Relaxed point defects in Ti3AlC4 (Pm-3m)

Each is one defect in a periodic cell, named by the atoms that it adds and removes. Nearby atoms may have rearranged, and its site needn't be the most stable one. Unless it was free, the lattice is the bulk crystal's, which may come from another functional.

One interstitial Co atom (Al8C32CoTi24), relaxed in r2SCAN with the lattice free:
65
Lattice="8.6982 0.043 0.043 0.0431 8.6982 0.0431 8.7844 8.7843 8.7843" pbc="T T T"
Al 4.369 0.028 0.025
C 4.407 2.222 0.038
Ti 2.366 2.363 0.039
Al 0.031 4.366 0.025
C 2.224 4.404 0.038
C 2.244 0.077 0.074
C 0.079 2.242 0.074
Ti 6.527 2.196 0.053
C 6.547 4.348 0.056
Ti 2.198 6.525 0.053
C 4.35 6.544 0.056
Co 0.703 0.701 0.698
C 6.561 2.247 2.244
C 4.401 4.399 2.232
Ti 6.546 4.403 2.245
Ti 4.406 6.544 2.245
C 2.25 6.559 2.244
C 6.568 6.565 2.234
Ti 8.756 6.568 2.236
Ti 6.57 8.754 2.236
C 2.28 2.277 2.274
Ti 4.409 2.255 2.252
Ti 2.257 4.406 2.252
C 8.741 4.447 2.262
C 4.45 8.739 2.262
C 8.821 8.818 2.325
Ti 8.742 2.406 2.403
Ti 2.409 8.74 2.403
Al 4.428 4.425 4.422
C 6.573 4.41 4.407
Al 8.732 4.434 4.431
C 10.935 4.442 4.439
C 4.413 6.57 4.407
Ti 6.567 6.565 4.389
C 8.76 6.588 4.388
Ti 10.949 6.587 4.443
Al 4.436 8.729 4.431
C 6.59 8.757 4.388
Al 8.772 8.77 4.449
C 4.444 10.933 4.439
Ti 6.589 10.947 4.443
C 10.966 8.782 4.487
C 8.784 10.963 4.487
Ti 10.999 10.996 4.49
Ti 8.755 6.501 6.498
C 8.744 8.741 6.483
Ti 6.504 8.753 6.498
C 6.56 6.558 6.555
C 10.938 6.608 6.605
Ti 13.093 6.608 6.605
Ti 10.94 8.797 6.608
C 13.091 8.8 6.628
C 6.611 10.935 6.605
Ti 8.799 10.937 6.608
C 10.991 10.988 6.642
Ti 13.147 10.99 6.627
Ti 6.61 13.09 6.605
C 8.803 13.089 6.628
Ti 10.992 13.144 6.627
C 13.154 13.151 6.653
Al 8.298 8.295 8.292
C 15.187 8.784 8.782
Al 13.177 13.175 8.812
C 8.787 15.184 8.782
Ti 15.245 15.242 8.836
